Relaxed structures: Fm-3m KF(100) on Fm-3m PbS(100)

5 cells of KF(100) on 4 of PbS(100), with [031] along [011]; the film is strained by +0.8% and +0.8% in the plane and +0.0% along its normal. The learned potential PET-MAD placed the film on the substrate, for up to three pairs of terminations. DFT then relaxed up to 6 Å on each side of the interface, with the rest of the substrate held and the rest of the film rigid, and the same atoms of each slab alone.

The interface (35 F, 35 K, 32 Pb and 32 S atoms), relaxed in r2SCAN+rVV10:
134
Lattice="8.4066 0 0 0 8.4066 0 0 0 53.76" pbc="T T F"
S 0.006 0.008 7.046
S 4.209 0.008 7.046
Pb 2.106 2.104 7
Pb 6.309 2.104 7
S 0.006 4.211 7.046
S 4.209 4.211 7.046
Pb 2.106 6.307 7
Pb 6.309 6.307 7
S 2.107 2.099 9.777
S 6.31 2.099 9.777
Pb 0.003 4.201 9.821
Pb 4.206 4.201 9.821
S 2.107 6.302 9.777
S 6.31 6.302 9.777
Pb 0.003 8.404 9.821
Pb 4.206 8.404 9.821
S 0 0 12.93
S 4.203 0 12.93
Pb 2.102 2.102 12.93
Pb 6.305 2.102 12.93
S 0 4.203 12.93
S 4.203 4.203 12.93
Pb 2.102 6.305 12.93
Pb 6.305 6.305 12.93
Pb 0 0 15.902
Pb 4.203 0 15.902
S 2.102 2.102 15.902
S 6.305 2.102 15.902
Pb 0 4.203 15.902
Pb 4.203 4.203 15.902
S 2.102 6.305 15.902
S 6.305 6.305 15.902
S 0 0 18.875
S 4.203 0 18.875
Pb 2.102 2.102 18.875
Pb 6.305 2.102 18.875
S 0 4.203 18.875
S 4.203 4.203 18.875
Pb 2.102 6.305 18.875
Pb 6.305 6.305 18.875
Pb 0 0 21.847
Pb 4.203 0 21.847
S 2.102 2.102 21.847
S 6.305 2.102 21.847
Pb 0 4.203 21.847
Pb 4.203 4.203 21.847
S 2.102 6.305 21.847
S 6.305 6.305 21.847
S 0.026 0 24.924
Pb 2.147 2.099 24.892
Pb 6.274 2.114 24.883
S 4.215 4.196 24.942
S 8.395 4.202 24.938
Pb 2.148 6.293 24.939
Pb 6.271 6.302 24.93
S 4.204 0.002 24.973
Pb 0.039 0.012 27.643
S 6.322 2.034 27.677
S 2.098 2.173 27.687
Pb 8.38 4.21 27.665
S 2.087 6.202 27.729
S 6.332 6.402 27.727
Pb 4.393 0.031 27.843
Pb 4.04 4.144 27.897
F 3.606 3.819 30.59
F 5.116 0.376 30.733
K 2.595 1.269 30.848
K 6.12 2.882 30.845
K 1.056 4.668 30.935
K 4.39 6.303 30.877
F 0.152 2.077 30.999
K 7.683 7.905 30.964
F 6.93 5.381 31.051
F 1.827 7.18 31.073
K 5.18 0.398 33.514
F 2.701 1.291 33.529
F 6.021 2.896 33.53
K 3.551 3.777 33.515
F 4.372 6.281 33.527
K 0.159 2.09 33.56
F 1.052 4.605 33.553
K 6.903 5.417 33.581
K 1.841 7.161 33.588
F 7.689 7.971 33.563
F 5.216 0.405 36.188
K 2.694 1.246 36.188
F 0.172 2.086 36.188
K 6.056 2.927 36.188
F 3.534 3.768 36.188
K 1.012 4.608 36.188
F 6.897 5.449 36.188
K 4.375 6.29 36.188
F 1.853 7.13 36.188
K 7.738 7.971 36.188
K 5.216 0.405 38.825
F 2.694 1.246 38.825
K 0.172 2.086 38.825
F 6.056 2.927 38.825
K 3.534 3.768 38.825
F 1.012 4.608 38.825
K 6.897 5.449 38.825
F 4.375 6.29 38.825
K 1.853 7.13 38.825
F 7.738 7.971 38.825
F 5.216 0.405 41.463
K 2.694 1.246 41.463
F 0.172 2.086 41.463
K 6.056 2.927 41.463
F 3.534 3.768 41.463
K 1.012 4.608 41.463
F 6.897 5.449 41.463
K 4.375 6.29 41.463
F 1.853 7.13 41.463
K 7.738 7.971 41.463
K 5.225 0.413 44.102
F 2.693 1.25 44.115
K 0.181 2.094 44.102
F 6.056 2.931 44.115
K 3.544 3.775 44.102
F 1.012 4.612 44.115
K 6.906 5.457 44.102
F 4.375 6.293 44.115
K 1.862 7.138 44.102
F 7.737 7.975 44.115
F 5.213 0.404 46.722
K 2.693 1.246 46.742
F 0.17 2.086 46.722
K 6.056 2.927 46.742
F 3.532 3.767 46.722
K 1.012 4.609 46.742
F 6.895 5.448 46.722
K 4.375 6.29 46.742
F 1.851 7.129 46.722
K 7.737 7.971 46.742

The strained slab of Fm-3m KF(100) alone (35 F and 35 K atoms), relaxed in r2SCAN+rVV10:
70
Lattice="8.4066 0 0 0 8.4066 0 0 0 30.24" pbc="T T F"
F 5.221 0.405 7.22
K 2.7 1.246 7.203
F 0.177 2.086 7.22
K 6.063 2.927 7.203
F 3.54 3.768 7.22
K 1.019 4.608 7.203
F 6.903 5.449 7.22
K 4.382 6.29 7.203
F 1.859 7.13 7.22
K 7.744 7.971 7.203
K 5.222 0.405 9.846
F 2.699 1.246 9.837
K 0.178 2.086 9.846
F 6.062 2.927 9.837
K 3.541 3.768 9.846
F 1.018 4.609 9.837
K 6.904 5.449 9.846
F 4.38 6.29 9.837
K 1.86 7.13 9.846
F 7.743 7.971 9.837
F 5.223 0.405 12.483
K 2.701 1.245 12.483
F 0.179 2.086 12.483
K 6.063 2.927 12.483
F 3.541 3.767 12.483
K 1.019 4.608 12.483
F 6.904 5.449 12.483
K 4.382 6.289 12.483
F 1.86 7.13 12.483
K 7.745 7.971 12.483
K 5.223 0.405 15.12
F 2.701 1.245 15.12
K 0.179 2.086 15.12
F 6.063 2.927 15.12
K 3.541 3.767 15.12
F 1.019 4.608 15.12
K 6.904 5.449 15.12
F 4.382 6.289 15.12
K 1.86 7.13 15.12
F 7.745 7.971 15.12
F 5.223 0.405 17.758
K 2.701 1.245 17.758
F 0.179 2.086 17.758
K 6.063 2.927 17.758
F 3.541 3.767 17.758
K 1.019 4.608 17.758
F 6.904 5.449 17.758
K 4.382 6.289 17.758
F 1.86 7.13 17.758
K 7.745 7.971 17.758
K 5.232 0.412 20.397
F 2.7 1.249 20.41
K 0.188 2.094 20.397
F 6.063 2.93 20.41
K 3.551 3.775 20.397
F 1.019 4.612 20.41
K 6.913 5.456 20.397
F 4.382 6.293 20.41
K 1.869 7.138 20.397
F 7.745 7.974 20.41
F 5.221 0.404 23.016
K 2.7 1.246 23.037
F 0.177 2.085 23.016
K 6.063 2.927 23.037
F 3.539 3.766 23.016
K 1.019 4.608 23.037
F 6.902 5.448 23.016
K 4.382 6.29 23.037
F 1.858 7.129 23.016
K 7.744 7.971 23.037
